Relaxed structures from a DFT study of In at the Σ13 (320)[001] symmetric tilt grain boundary in fcc Cu

They can include metastable forms and reference structures, such as a clean host or a free molecule. Learned potentials proposed many of the starting structures, and made any amorphous part.

A periodic cell (Cu149In), relaxed in r2SCAN with the first 24 atoms held:
150
Lattice="5.3635 6.4461 0 -5.3635 6.4461 0 0 0 25.2424" pbc="T T T"
Cu -1.787 2.502 0
Cu 1.788 2.502 0
Cu -3.575 6.273 0
Cu 0 6.273 0
Cu 3.576 6.273 0
Cu 0 8.948 0
Cu -1.787 4.928 1.133
Cu 1.788 4.928 1.133
Cu 0 11.374 1.133
Cu 0 1.008 1.271
Cu -1.787 7.453 1.271
Cu 1.788 7.454 1.271
Cu 0 3.432 1.736
Cu -1.787 9.878 1.736
Cu 1.788 9.878 1.736
Cu 0 3.432 23.506
Cu -1.787 9.878 23.506
Cu 1.788 9.878 23.506
Cu 0 1.008 23.971
Cu -1.787 7.453 23.971
Cu 1.788 7.454 23.971
Cu -1.787 4.928 24.109
Cu 1.788 4.928 24.109
Cu 0 11.374 24.109
Cu -3.576 5.951 2.444
Cu 0.001 5.951 2.445
Cu 3.575 5.952 2.445
Cu -3.576 8.448 2.707
Cu 0 8.449 2.708
Cu 3.575 8.449 2.708
Cu -1.786 4.424 3.43
Cu 1.788 4.424 3.431
Cu -0.002 10.87 3.43
Cu 0 0.506 3.804
Cu -1.787 6.952 3.804
Cu 1.788 6.953 3.806
Cu 0.002 2.953 4.271
Cu -1.79 9.399 4.271
Cu 1.788 9.402 4.269
Cu -3.575 5.435 4.866
Cu 0.004 5.436 4.87
Cu 3.573 5.436 4.87
Cu -3.576 7.929 5.245
Cu -0.001 7.931 5.245
Cu 3.576 7.932 5.245
Cu -1.782 3.941 5.835
Cu 1.788 3.939 5.842
Cu -0.005 10.387 5.835
Cu -1.786 6.427 6.289
Cu 1.788 6.431 6.294
Cu -0.001 12.873 6.289
Cu 0.004 2.465 6.744
Cu -1.793 8.912 6.744
Cu 1.788 8.915 6.738
Cu -3.575 4.925 7.321
Cu 0.008 4.927 7.336
Cu 3.568 4.926 7.336
Cu -3.576 7.414 7.717
Cu -0.002 7.419 7.716
Cu 3.576 7.419 7.716
Cu 1.788 3.449 8.319
Cu -1.779 3.456 8.29
Cu -0.008 9.902 8.29
Cu -1.785 5.903 8.774
Cu 1.788 5.904 8.787
Cu -0.002 12.349 8.774
Cu 0.006 1.977 9.163
Cu -1.794 8.423 9.163
Cu 1.788 8.428 9.151
Cu -3.575 4.431 9.82
Cu 0.017 4.407 9.873
Cu 3.559 4.407 9.873
Cu -0.001 6.897 10.148
Cu 3.576 6.897 10.148
Cu -3.576 6.917 10.159
Cu -1.772 2.968 10.767
Cu -0.016 9.415 10.767
Cu 1.788 2.971 10.886
Cu -1.755 5.436 11.308
Cu 1.788 5.385 11.348
Cu -0.032 11.883 11.309
Cu -0.02 1.497 11.484
Cu -1.768 7.944 11.484
Cu 1.787 7.88 11.464
Cu -0.016 3.902 12.622
Cu 0.007 6.578 12.622
Cu 3.57 6.578 12.622
Cu -3.575 6.67 12.622
Cu -1.772 10.349 12.622
In 1.788 10.33 12.622
Cu -0.019 1.498 13.76
Cu -1.767 7.944 13.76
Cu 1.788 7.88 13.78
Cu -1.755 5.436 13.936
Cu 1.788 5.385 13.896
Cu -0.033 11.883 13.936
Cu 1.789 2.971 14.358
Cu -1.772 2.968 14.477
Cu -0.015 9.415 14.477
Cu -3.575 6.917 15.085
Cu 0 6.896 15.097
Cu 3.577 6.897 15.096
Cu -3.575 4.431 15.424
Cu 0.017 4.406 15.371
Cu 3.559 4.407 15.371
Cu 0.007 1.976 16.081
Cu -1.793 8.422 16.081
Cu 1.788 8.428 16.093
Cu -1.785 5.902 16.47
Cu 1.788 5.903 16.457
Cu -0.002 12.349 16.47
Cu 1.788 3.448 16.925
Cu -1.779 3.455 16.954
Cu -0.008 9.901 16.954
Cu -3.575 7.413 17.527
Cu -0.001 7.418 17.528
Cu 3.578 7.419 17.527
Cu -3.576 4.924 17.922
Cu 0.007 4.926 17.907
Cu 3.568 4.926 17.907
Cu 0.005 2.465 18.499
Cu -1.792 8.911 18.499
Cu 1.788 8.915 18.505
Cu 1.788 6.431 18.949
Cu -1.786 6.426 18.954
Cu -0.001 12.873 18.954
Cu -1.782 3.94 19.408
Cu 1.788 3.939 19.401
Cu -0.005 10.387 19.408
Cu -3.575 7.929 19.998
Cu 0 7.932 19.998
Cu 3.577 7.932 19.998
Cu -3.576 5.435 20.377
Cu 0.003 5.436 20.373
Cu 3.573 5.437 20.373
Cu 0.002 2.953 20.972
Cu -1.789 9.399 20.972
Cu 1.788 9.402 20.973
Cu 0 0.506 21.438
Cu -1.787 6.952 21.438
Cu 1.788 6.953 21.437
Cu -1.786 4.424 21.812
Cu 1.788 4.424 21.811
Cu -0.002 10.871 21.813
Cu -3.575 8.448 22.535
Cu 0.001 8.449 22.534
Cu 3.576 8.449 22.534
Cu -3.575 5.951 22.798
Cu 0.001 5.952 22.798
Cu 3.575 5.952 22.798

A periodic cell (Cu149In), relaxed in r2SCAN with the first 24 atoms held:
150
Lattice="5.3635 6.4461 0 -5.3635 6.4461 0 0 0 25.2424" pbc="T T T"
Cu -1.787 2.502 0
Cu 1.788 2.502 0
Cu -3.575 6.273 0
Cu 0 6.273 0
Cu 3.576 6.273 0
Cu 0 8.948 0
Cu -1.787 4.928 1.133
Cu 1.788 4.928 1.133
Cu 0 11.374 1.133
Cu 0 1.008 1.271
Cu -1.787 7.453 1.271
Cu 1.788 7.454 1.271
Cu 0 3.432 1.736
Cu -1.787 9.878 1.736
Cu 1.788 9.878 1.736
Cu 0 3.432 23.506
Cu -1.787 9.878 23.506
Cu 1.788 9.878 23.506
Cu 0 1.008 23.971
Cu -1.787 7.453 23.971
Cu 1.788 7.454 23.971
Cu -1.787 4.928 24.109
Cu 1.788 4.928 24.109
Cu 0 11.374 24.109
Cu -3.575 5.947 2.447
Cu 0 5.947 2.448
Cu 3.575 5.947 2.447
Cu -3.574 8.444 2.709
Cu 0 8.445 2.711
Cu 3.574 8.444 2.709
Cu -1.787 4.416 3.433
Cu 1.787 4.417 3.433
Cu 0 10.863 3.433
Cu 0 0.498 3.803
Cu -1.786 6.944 3.809
Cu 1.786 6.944 3.809
Cu 0 2.943 4.271
Cu -1.788 9.391 4.277
Cu 1.787 9.392 4.277
Cu -3.571 5.423 4.871
Cu 0.001 5.422 4.877
Cu 3.573 5.423 4.871
Cu -3.575 7.918 5.245
Cu 3.575 7.918 5.246
Cu 0 7.917 5.252
Cu -1.783 3.924 5.845
Cu 1.783 3.924 5.845
Cu 0.001 10.371 5.844
Cu -1.786 6.41 6.299
Cu 1.785 6.41 6.3
Cu 0 12.856 6.28
Cu 0 2.451 6.746
Cu -1.788 8.894 6.751
Cu 1.788 8.894 6.75
Cu -3.567 4.9 7.334
Cu 3.568 4.9 7.333
Cu 0 4.908 7.355
Cu -3.582 7.397 7.709
Cu -0.001 7.395 7.729
Cu 3.581 7.396 7.709
Cu -1.785 3.434 8.32
Cu 1.786 3.434 8.319
Cu 0 9.866 8.313
Cu 0 12.313 8.745
Cu -1.796 5.883 8.8
Cu 1.796 5.883 8.801
Cu 0 1.966 9.163
Cu -1.808 8.395 9.163
Cu 1.808 8.395 9.163
Cu -3.573 4.404 9.86
Cu 0 4.373 9.896
Cu 3.573 4.405 9.859
Cu -3.632 6.874 10.134
Cu 3.632 6.874 10.134
Cu 0 6.848 10.155
Cu -1.804 2.96 10.858
Cu 1.805 2.961 10.858
In -0.001 9.396 11.245
Cu 0 11.942 11.336
Cu -1.785 5.349 11.358
Cu 1.785 5.35 11.358
Cu 0.001 1.527 11.501
Cu -1.9 7.773 11.46
Cu 1.898 7.774 11.46
Cu 0 3.914 12.634
Cu -3.595 6.564 12.649
Cu 0 6.613 12.615
Cu 3.595 6.567 12.649
Cu -1.938 10.42 12.757
Cu 1.937 10.419 12.757
Cu -1.804 7.998 13.736
Cu 1.804 7.998 13.735
Cu 0.001 1.484 13.769
Cu -1.748 5.465 13.926
Cu 1.748 5.466 13.926
Cu 0 11.862 13.925
Cu -1.746 3.014 14.411
Cu 1.748 3.014 14.412
Cu 0 9.466 14.393
Cu -3.564 6.937 15.087
Cu 3.565 6.938 15.087
Cu 0 6.964 15.075
Cu -3.554 4.446 15.367
Cu 3.554 4.447 15.368
Cu 0 4.461 15.392
Cu 0.001 2.012 16.078
Cu -1.791 8.466 16.062
Cu 1.792 8.466 16.062
Cu 0 12.38 16.448
Cu -1.779 5.943 16.464
Cu 1.78 5.944 16.464
Cu -1.783 3.484 16.934
Cu 1.784 3.485 16.934
Cu 0 9.932 16.915
Cu -3.573 7.447 17.517
Cu 3.574 7.448 17.517
Cu 0 7.454 17.516
Cu -3.575 4.953 17.896
Cu 0 4.955 17.911
Cu 3.575 4.953 17.896
Cu 0.001 2.49 18.496
Cu -1.787 8.939 18.487
Cu 1.787 8.939 18.487
Cu 0 0.004 18.94
Cu -1.787 6.453 18.948
Cu 1.787 6.453 18.948
Cu -1.789 3.961 19.398
Cu 1.789 3.962 19.398
Cu 0 10.407 19.391
Cu -3.574 7.948 19.992
Cu 0 7.949 19.991
Cu 3.575 7.948 19.991
Cu -3.577 5.452 20.366
Cu 0 5.453 20.372
Cu 3.577 5.453 20.366
Cu 0 2.968 20.968
Cu -1.787 9.414 20.965
Cu 1.787 9.413 20.965
Cu 0 0.518 21.432
Cu -1.788 6.964 21.435
Cu 1.788 6.964 21.436
Cu -1.789 4.434 21.808
Cu 1.79 4.434 21.808
Cu 0 10.88 21.806
Cu -3.575 8.455 22.531
Cu 0 8.455 22.531
Cu 3.576 8.455 22.53
Cu -3.577 5.956 22.795
Cu 0 5.956 22.797
Cu 3.576 5.956 22.796

A periodic cell (Cu149In), relaxed in r2SCAN with the first 24 atoms held:
150
Lattice="5.3635 6.4461 0 -5.3635 6.4461 0 0 0 25.2424" pbc="T T T"
Cu -1.787 2.502 0
Cu 1.788 2.502 0
Cu -3.575 6.273 0
Cu 0 6.273 0
Cu 3.576 6.273 0
Cu 0 8.948 0
Cu -1.787 4.928 1.133
Cu 1.788 4.928 1.133
Cu 0 11.374 1.133
Cu 0 1.008 1.271
Cu -1.787 7.453 1.271
Cu 1.788 7.454 1.271
Cu 0 3.432 1.736
Cu -1.787 9.878 1.736
Cu 1.788 9.878 1.736
Cu 0 3.432 23.506
Cu -1.787 9.878 23.506
Cu 1.788 9.878 23.506
Cu 0 1.008 23.971
Cu -1.787 7.453 23.971
Cu 1.788 7.454 23.971
Cu -1.787 4.928 24.109
Cu 1.788 4.928 24.109
Cu 0 11.374 24.109
Cu -3.574 5.947 2.443
Cu 0 5.948 2.443
Cu 3.574 5.948 2.443
Cu -3.575 8.444 2.706
Cu 0 8.445 2.708
Cu 3.575 8.444 2.707
Cu -1.784 4.415 3.429
Cu 1.785 4.415 3.428
Cu 0 10.864 3.428
Cu 0 0.496 3.798
Cu -1.785 6.944 3.802
Cu 1.785 6.944 3.803
Cu 0 2.94 4.269
Cu -1.789 9.391 4.269
Cu 1.789 9.391 4.269
Cu -3.568 5.423 4.863
Cu 0.001 5.423 4.868
Cu 3.57 5.423 4.863
Cu -3.575 7.915 5.24
Cu 0 7.92 5.245
Cu 3.575 7.915 5.24
Cu -1.779 3.921 5.837
Cu 1.78 3.921 5.837
Cu 0 10.373 5.831
Cu -1.781 6.412 6.288
Cu 1.781 6.412 6.289
Cu 0 12.854 6.272
Cu 0 2.439 6.742
Cu -1.792 8.894 6.739
Cu 1.791 8.894 6.739
Cu -3.562 4.905 7.315
Cu 0 4.901 7.339
Cu 3.563 4.905 7.315
Cu -3.574 7.392 7.708
Cu -0.001 7.394 7.72
Cu 3.573 7.392 7.709
Cu -1.772 3.419 8.307
Cu 1.772 3.42 8.306
Cu 0 9.881 8.276
Cu 0 12.342 8.732
Cu -1.78 5.875 8.781
Cu 1.779 5.876 8.781
Cu 0 1.957 9.169
Cu -1.79 8.395 9.153
Cu 1.789 8.395 9.153
Cu -3.53 4.374 9.806
Cu 3.53 4.375 9.805
Cu 0 4.378 9.905
Cu -3.554 6.921 10.15
Cu 0 6.856 10.162
Cu 3.554 6.921 10.15
Cu -0.001 9.317 10.74
Cu -1.807 2.978 10.87
Cu 1.807 2.979 10.868
Cu -1.803 5.399 11.356
Cu 1.803 5.4 11.356
In -0.001 11.773 11.42
Cu 0 1.562 11.504
Cu -1.775 7.927 11.492
Cu 1.774 7.928 11.492
Cu 0 3.924 12.637
Cu 0 6.586 12.627
Cu -3.526 6.676 12.679
Cu 3.527 6.679 12.679
Cu -1.899 10.305 12.709
Cu 1.897 10.306 12.711
Cu 0.001 1.509 13.782
Cu -1.757 7.963 13.778
Cu 1.757 7.963 13.778
Cu -1.772 5.424 13.924
Cu 1.772 5.425 13.924
Cu 0 11.912 14.028
Cu -1.778 2.986 14.406
Cu 1.78 2.986 14.407
Cu 0 9.476 14.41
Cu -3.557 6.936 15.119
Cu 0 6.922 15.098
Cu 3.558 6.936 15.118
Cu -3.555 4.434 15.382
Cu 0 4.423 15.376
Cu 3.555 4.434 15.382
Cu 0.001 1.996 16.093
Cu -1.78 8.454 16.089
Cu 1.781 8.454 16.089
Cu -1.777 5.923 16.472
Cu 1.778 5.923 16.472
Cu 0 12.378 16.491
Cu -1.784 3.468 16.936
Cu 1.784 3.468 16.937
Cu 0 9.929 16.934
Cu -3.569 7.438 17.54
Cu 0 7.44 17.531
Cu 3.569 7.439 17.54
Cu -3.57 4.943 17.909
Cu 0 4.939 17.912
Cu 3.569 4.943 17.91
Cu 0.001 2.479 18.506
Cu -1.785 8.931 18.503
Cu 1.786 8.932 18.503
Cu -1.783 6.442 18.957
Cu 1.784 6.443 18.957
Cu 0 12.89 18.961
Cu -1.787 3.952 19.403
Cu 1.787 3.951 19.404
Cu 0 10.402 19.401
Cu -3.572 7.943 20.004
Cu 0.001 7.943 20.002
Cu 3.574 7.943 20.004
Cu -3.574 5.446 20.373
Cu 0 5.445 20.377
Cu 3.574 5.446 20.374
Cu 0.001 2.962 20.974
Cu -1.786 9.41 20.973
Cu 1.787 9.409 20.973
Cu 0 0.514 21.441
Cu -1.787 6.959 21.441
Cu 1.787 6.959 21.442
Cu -1.788 4.43 21.811
Cu 1.788 4.43 21.811
Cu 0 10.878 21.81
Cu -3.575 8.453 22.538
Cu 0 8.453 22.537
Cu 3.576 8.453 22.537
Cu -3.575 5.954 22.798
Cu 0 5.954 22.8
Cu 3.576 5.954 22.798

A periodic cell (Cu150In), relaxed in r2SCAN with the first 24 atoms held:
151
Lattice="5.3635 6.4461 0 -5.3635 6.4461 0 0 0 25.2424" pbc="T T T"
Cu -1.787 2.502 0
Cu 1.788 2.502 0
Cu -3.575 6.273 0
Cu 0 6.273 0
Cu 3.576 6.273 0
Cu 0 8.948 0
Cu -1.787 4.928 1.133
Cu 1.788 4.928 1.133
Cu 0 11.374 1.133
Cu 0 1.008 1.271
Cu -1.787 7.453 1.271
Cu 1.788 7.454 1.271
Cu 0 3.432 1.736
Cu -1.787 9.878 1.736
Cu 1.788 9.878 1.736
Cu 0 3.432 23.506
Cu -1.787 9.878 23.506
Cu 1.788 9.878 23.506
Cu 0 1.008 23.971
Cu -1.787 7.453 23.971
Cu 1.788 7.454 23.971
Cu -1.787 4.928 24.109
Cu 1.788 4.928 24.109
Cu 0 11.374 24.109
Cu -3.577 5.948 2.434
Cu 0.001 5.949 2.434
Cu 3.576 5.952 2.432
Cu -3.574 8.444 2.691
Cu -0.002 8.444 2.691
Cu 3.576 8.445 2.694
Cu -1.788 4.417 3.405
Cu 1.793 4.418 3.415
Cu -0.005 10.864 3.415
Cu 0 0.5 3.786
Cu -1.788 6.938 3.787
Cu 1.788 6.946 3.785
Cu 0.006 2.944 4.241
Cu -1.788 9.387 4.248
Cu 1.781 9.39 4.241
Cu -3.582 5.422 4.843
Cu 0.008 5.422 4.842
Cu 3.576 5.431 4.84
Cu -3.569 7.912 5.215
Cu -0.008 7.912 5.214
Cu 3.576 7.923 5.218
Cu -1.787 3.93 5.768
Cu 1.801 3.926 5.805
Cu -0.013 10.371 5.805
Cu -1.787 6.393 6.262
Cu 1.79 6.418 6.258
Cu -0.003 12.865 6.26
Cu 0.021 2.45 6.687
Cu -1.788 8.885 6.71
Cu 1.766 8.896 6.687
Cu -3.598 4.905 7.292
Cu 0.023 4.906 7.292
Cu 3.576 4.92 7.284
Cu -3.56 7.383 7.677
Cu -0.017 7.383 7.676
Cu 3.574 7.416 7.684
Cu -1.788 3.447 8.128
Cu 1.82 3.428 8.256
Cu -0.032 9.874 8.256
Cu 1.804 5.893 8.733
Cu -0.016 12.339 8.734
Cu -1.788 5.85 8.751
Cu 0.047 1.954 9.084
Cu -1.788 8.376 9.136
Cu 1.74 8.399 9.084
Cu 0.08 4.388 9.813
Cu 3.576 4.41 9.793
Cu 1.708 10.834 9.813
Cu -3.595 6.864 10.119
Cu 0.019 6.864 10.118
Cu 3.575 6.901 10.118
Cu -1.789 2.949 10.397
Cu 1.874 2.94 10.783
Cu -0.086 9.386 10.782
Cu -1.788 5.307 11.216
Cu 1.865 5.418 11.285
Cu -0.076 11.864 11.286
Cu 0.002 1.532 11.436
Cu 1.785 7.979 11.437
Cu -1.788 7.82 11.455
Cu 0.341 3.893 12.522
Cu 1.445 10.337 12.521
Cu -1.788 2.713 12.639
Cu -3.648 6.595 12.572
Cu 0.074 6.594 12.57
Cu 3.576 6.598 12.619
Cu -1.787 10.33 12.613
Cu -1.787 7.913 13.733
Cu 0.005 1.498 13.79
In -1.788 5.202 13.832
Cu 1.783 7.943 13.79
Cu 1.821 5.388 13.919
Cu -0.033 11.835 13.92
Cu 1.828 2.943 14.429
Cu -0.038 9.39 14.428
Cu -1.788 2.813 14.912
Cu 3.576 6.824 15.109
Cu -3.591 6.859 15.097
Cu 0.016 6.858 15.097
Cu 3.576 4.368 15.404
Cu 0.085 4.338 15.495
Cu 1.703 10.785 15.494
Cu -1.787 8.352 16.081
Cu 0.069 1.9 16.165
Cu 1.719 8.345 16.165
Cu -1.787 5.829 16.521
Cu 1.796 5.853 16.497
Cu -0.008 12.3 16.497
Cu 1.834 3.392 16.987
Cu -0.045 9.838 16.986
Cu -1.788 3.417 17.145
Cu 3.576 7.385 17.543
Cu -3.548 7.345 17.563
Cu -0.028 7.345 17.563
Cu 3.575 4.895 17.944
Cu -3.605 4.878 17.972
Cu 0.029 4.878 17.972
Cu -1.787 8.855 18.528
Cu 0.029 2.423 18.556
Cu 1.759 8.869 18.556
Cu -1.788 6.366 18.997
Cu 1.794 6.398 18.977
Cu -0.006 12.844 18.978
Cu 1.81 3.904 19.439
Cu -0.022 10.351 19.438
Cu -1.788 3.91 19.488
Cu -3.567 7.892 20.028
Cu -0.008 7.892 20.028
Cu 3.576 7.908 20.017
Cu -3.59 5.407 20.408
Cu 0.015 5.407 20.407
Cu 3.575 5.418 20.399
Cu 0.009 2.933 21.001
Cu -1.788 9.372 20.995
Cu 1.779 9.379 21.001
Cu -0.002 0.49 21.454
Cu -1.788 6.927 21.46
Cu 1.791 6.936 21.454
Cu -1.788 4.41 21.841
Cu 1.797 4.408 21.829
Cu -0.01 10.855 21.829
Cu 0 8.438 22.55
Cu 3.576 8.44 22.545
Cu -3.574 8.439 22.55
Cu -3.579 5.946 22.811
Cu 0.004 5.945 22.81
Cu 3.576 5.949 22.81

A periodic cell (Cu149In), relaxed in r2SCAN with the first 24 atoms held:
150
Lattice="5.3635 6.4461 0 -5.3635 6.4461 0 0 0 25.2424" pbc="T T T"
Cu -1.787 2.502 0
Cu 1.788 2.502 0
Cu -3.575 6.273 0
Cu 0 6.273 0
Cu 3.576 6.273 0
Cu 0 8.948 0
Cu -1.787 4.928 1.133
Cu 1.788 4.928 1.133
Cu 0 11.374 1.133
Cu 0 1.008 1.271
Cu -1.787 7.453 1.271
Cu 1.788 7.454 1.271
Cu 0 3.432 1.736
Cu -1.787 9.878 1.736
Cu 1.788 9.878 1.736
Cu 0 3.432 23.506
Cu -1.787 9.878 23.506
Cu 1.788 9.878 23.506
Cu 0 1.008 23.971
Cu -1.787 7.453 23.971
Cu 1.788 7.454 23.971
Cu -1.787 4.928 24.109
Cu 1.788 4.928 24.109
Cu 0 11.374 24.109
Cu -3.576 5.944 2.446
Cu 0.002 5.947 2.446
Cu 3.574 5.947 2.446
Cu -3.576 8.442 2.706
Cu 0 8.443 2.709
Cu 3.576 8.443 2.709
Cu -1.783 4.413 3.432
Cu 1.788 4.413 3.431
Cu -0.005 10.859 3.431
Cu 0 0.493 3.803
Cu -1.788 6.939 3.803
Cu 1.788 6.942 3.808
Cu 0.003 2.939 4.274
Cu -1.792 9.385 4.274
Cu 1.787 9.388 4.271
Cu -3.575 5.413 4.865
Cu 0.006 5.42 4.871
Cu 3.571 5.42 4.871
Cu -3.576 7.907 5.243
Cu -0.004 7.912 5.245
Cu 3.578 7.911 5.245
Cu -1.78 3.917 5.841
Cu 1.788 3.916 5.844
Cu -0.007 10.363 5.84
Cu -1.789 6.398 6.285
Cu 1.787 6.406 6.301
Cu 0.001 12.844 6.285
Cu 0.008 2.435 6.75
Cu -1.796 8.882 6.749
Cu 1.787 8.889 6.734
Cu -3.575 4.901 7.323
Cu 0.009 4.893 7.339
Cu 3.566 4.894 7.339
Cu -3.576 7.396 7.712
Cu -0.017 7.383 7.712
Cu 3.59 7.383 7.713
Cu -1.755 3.403 8.302
Cu 1.788 3.426 8.326
Cu -0.033 9.85 8.301
Cu -1.756 5.902 8.776
Cu 1.787 5.866 8.801
Cu -0.032 12.35 8.777
Cu 1.786 8.319 9.109
Cu 0.003 1.976 9.193
Cu -1.791 8.422 9.193
Cu 0.007 4.408 9.891
Cu 3.568 4.411 9.889
In -3.576 4.314 10.034
Cu -3.575 6.926 10.128
Cu -0.005 6.926 10.179
Cu 3.579 6.928 10.179
Cu 1.789 3.02 10.881
Cu -1.631 2.944 11.117
Cu -0.161 9.391 11.107
Cu -1.659 5.409 11.439
Cu 1.788 5.464 11.359
Cu -0.131 11.855 11.439
Cu 0.097 1.423 11.502
Cu -1.885 7.868 11.504
Cu 1.785 8.016 11.464
Cu -3.576 6.502 12.647
Cu 0.027 6.703 12.644
Cu 3.549 6.707 12.643
Cu 0.107 3.961 12.692
Cu -1.894 10.407 12.692
Cu 1.785 10.379 12.773
Cu 0.031 1.523 13.763
Cu -1.817 7.969 13.764
Cu 1.787 8.017 13.763
Cu -1.738 5.453 13.941
Cu 1.788 5.484 13.932
Cu -0.051 11.899 13.941
Cu -1.748 3.027 14.373
Cu 1.789 3.03 14.428
Cu -0.04 9.473 14.375
Cu -3.575 6.93 15.091
Cu 0.003 6.967 15.094
Cu 3.574 6.968 15.094
Cu -3.576 4.444 15.351
Cu 0.018 4.462 15.388
Cu 3.558 4.462 15.39
Cu 0.007 2.023 16.076
Cu -1.794 8.469 16.077
Cu 1.788 8.476 16.077
Cu -1.783 5.943 16.462
Cu 1.788 5.955 16.47
Cu -0.004 12.39 16.462
Cu -1.784 3.491 16.917
Cu 1.788 3.492 16.946
Cu -0.004 9.937 16.918
Cu -3.575 7.451 17.521
Cu -0.001 7.458 17.526
Cu 3.578 7.458 17.525
Cu -3.576 4.955 17.892
Cu 0 4.96 17.907
Cu 3.575 4.96 17.908
Cu 0 2.497 18.496
Cu -1.787 8.943 18.497
Cu 1.788 8.944 18.492
Cu 0.001 0.009 18.948
Cu -1.789 6.455 18.948
Cu 1.788 6.458 18.953
Cu -1.789 3.964 19.393
Cu 1.788 3.966 19.403
Cu 0.001 10.411 19.393
Cu -3.575 7.952 19.994
Cu 0.001 7.952 19.997
Cu 3.576 7.952 19.996
Cu -3.576 5.454 20.366
Cu -0.002 5.455 20.371
Cu 3.577 5.456 20.372
Cu 0 2.97 20.969
Cu -1.787 9.416 20.969
Cu 1.788 9.416 20.967
Cu 0.001 0.52 21.436
Cu -1.788 6.966 21.436
Cu 1.788 6.965 21.439
Cu -1.789 4.436 21.807
Cu 1.788 4.436 21.81
Cu 0.001 10.882 21.807
Cu -3.575 8.456 22.533
Cu 0.001 8.456 22.533
Cu 3.576 8.456 22.532
Cu -3.576 5.956 22.796
Cu -0.001 5.957 22.797
Cu 3.576 5.957 22.797

A periodic cell (Cu149In), relaxed in r2SCAN with the first 24 atoms held:
150
Lattice="5.3635 6.4461 0 -5.3635 6.4461 0 0 0 25.2424" pbc="T T T"
Cu -1.787 2.502 0
Cu 1.788 2.502 0
Cu -3.575 6.273 0
Cu 0 6.273 0
Cu 3.576 6.273 0
Cu 0 8.948 0
Cu -1.787 4.928 1.133
Cu 1.788 4.928 1.133
Cu 0 11.374 1.133
Cu 0 1.008 1.271
Cu -1.787 7.453 1.271
Cu 1.788 7.454 1.271
Cu 0 3.432 1.736
Cu -1.787 9.878 1.736
Cu 1.788 9.878 1.736
Cu 0 3.432 23.506
Cu -1.787 9.878 23.506
Cu 1.788 9.878 23.506
Cu 0 1.008 23.971
Cu -1.787 7.453 23.971
Cu 1.788 7.454 23.971
Cu -1.787 4.928 24.109
Cu 1.788 4.928 24.109
Cu 0 11.374 24.109
Cu -3.576 5.95 2.444
Cu 3.575 5.95 2.444
Cu 0 5.951 2.446
Cu -3.576 8.449 2.705
Cu 0 8.449 2.706
Cu 3.576 8.448 2.705
Cu -1.786 4.424 3.432
Cu 1.787 4.424 3.432
Cu 0 10.867 3.431
Cu 0 0.504 3.8
Cu -1.789 6.951 3.803
Cu 1.79 6.951 3.803
Cu 0 2.955 4.269
Cu -1.791 9.399 4.269
Cu 1.79 9.399 4.268
Cu -3.576 5.432 4.867
Cu 0.001 5.437 4.873
Cu 3.579 5.432 4.868
Cu -3.58 7.93 5.24
Cu 0 7.93 5.235
Cu 3.58 7.93 5.24
Cu -1.784 3.941 5.841
Cu 1.786 3.941 5.841
Cu 0.001 10.378 5.841
Cu -1.796 6.426 6.288
Cu 1.797 6.427 6.288
Cu 0.001 12.87 6.283
Cu 0 2.471 6.742
Cu -1.796 8.91 6.736
Cu 1.796 8.911 6.736
Cu -3.58 4.916 7.332
Cu 0.001 4.935 7.342
Cu 3.582 4.915 7.332
Cu -3.59 7.417 7.709
Cu 0 7.42 7.686
Cu 3.59 7.418 7.709
Cu -1.779 3.462 8.308
Cu 1.781 3.462 8.309
Cu 0.001 9.874 8.313
Cu -1.807 5.906 8.774
Cu 1.808 5.905 8.774
Cu 0.001 12.332 8.766
Cu -1.812 8.421 9.144
Cu 1.813 8.421 9.144
Cu 0 1.992 9.164
Cu -3.6 4.379 9.863
Cu 3.601 4.378 9.864
Cu 0 4.456 9.88
Cu -3.609 6.89 10.141
Cu 3.609 6.889 10.141
Cu 0.001 6.957 10.076
Cu -1.747 2.994 10.824
Cu 1.747 2.994 10.825
Cu 0.001 9.398 10.877
Cu -1.886 5.381 11.297
Cu 1.887 5.381 11.297
Cu 0.001 11.824 11.338
Cu 0 1.473 11.483
Cu -1.874 7.971 11.462
Cu 1.875 7.971 11.462
Cu -0.002 3.819 12.622
Cu -3.605 6.578 12.622
In 0.001 6.577 12.622
Cu 3.607 6.575 12.622
Cu -1.785 10.334 12.622
Cu 1.786 10.334 12.622
Cu 0 1.473 13.761
Cu -1.874 7.972 13.782
Cu 1.876 7.97 13.782
Cu -1.886 5.381 13.948
Cu 1.886 5.381 13.948
Cu 0.001 11.823 13.906
Cu -1.747 2.993 14.42
Cu 1.748 2.993 14.419
Cu 0.002 9.398 14.368
Cu -3.608 6.889 15.103
Cu 3.61 6.888 15.103
Cu 0.001 6.956 15.168
Cu -3.6 4.378 15.38
Cu 3.601 4.377 15.379
Cu 0 4.455 15.365
Cu 0 1.991 16.08
Cu -1.811 8.42 16.1
Cu 1.813 8.42 16.1
Cu -1.807 5.905 16.47
Cu 1.808 5.905 16.47
Cu 0.001 12.332 16.477
Cu -1.78 3.462 16.936
Cu 1.78 3.462 16.935
Cu 0.001 9.873 16.93
Cu -3.589 7.417 17.534
Cu 3.591 7.417 17.534
Cu 0.001 7.42 17.558
Cu -3.581 4.915 17.911
Cu 0 4.934 17.902
Cu 3.581 4.915 17.911
Cu 0.001 2.471 18.502
Cu -1.795 8.91 18.507
Cu 1.796 8.91 18.508
Cu -1.796 6.426 18.956
Cu 1.797 6.426 18.955
Cu 0 12.87 18.96
Cu -1.785 3.941 19.402
Cu 1.785 3.941 19.402
Cu 0 10.378 19.402
Cu -3.579 7.93 20.004
Cu 0.001 7.93 20.008
Cu 3.581 7.93 20.003
Cu -3.577 5.432 20.375
Cu 0 5.438 20.37
Cu 3.578 5.432 20.375
Cu 0.001 2.955 20.974
Cu -1.79 9.399 20.974
Cu 1.791 9.399 20.974
Cu 0 0.504 21.443
Cu -1.789 6.952 21.44
Cu 1.79 6.951 21.439
Cu -1.786 4.425 21.811
Cu 1.787 4.425 21.811
Cu 0 10.868 21.811
Cu -3.576 8.449 22.538
Cu 0.001 8.449 22.537
Cu 3.576 8.448 22.537
Cu -3.576 5.95 22.799
Cu 0 5.951 22.797
Cu 3.575 5.95 22.798
